Relaxed crystal structures

SrNiGe (Pnma), relaxed in PBE:
{"group": "Pnma", "cell": {"a": 5.751, "b": 4.192, "c": 11.436}, "sites": [["Sr", "4c", 0.1189, 0.25, 0.1431], ["Ni", "4c", 0.0995, 0.25, 0.4557], ["Ge", "4c", 0.3654, 0.25, 0.8711]]}

ScNiAs (Pnma), relaxed in PBE:
{"group": "Pnma", "cell": {"a": 6.54, "b": 3.881, "c": 7.29}, "sites": [["Sc", "4c", 0.0214, 0.25, 0.6891], ["Ni", "4c", 0.1379, 0.25, 0.0609], ["As", "4c", 0.7613, 0.25, 0.1182]]}

ScNiSb (Pnma), relaxed in PBE:
{"group": "Pnma", "cell": {"a": 6.972, "b": 4.214, "c": 7.493}, "sites": [["Sc", "4c", 0.0089, 0.25, 0.708], ["Ni", "4c", 0.1336, 0.25, 0.0656], ["Sb", "4c", 0.76, 0.25, 0.1057]]}
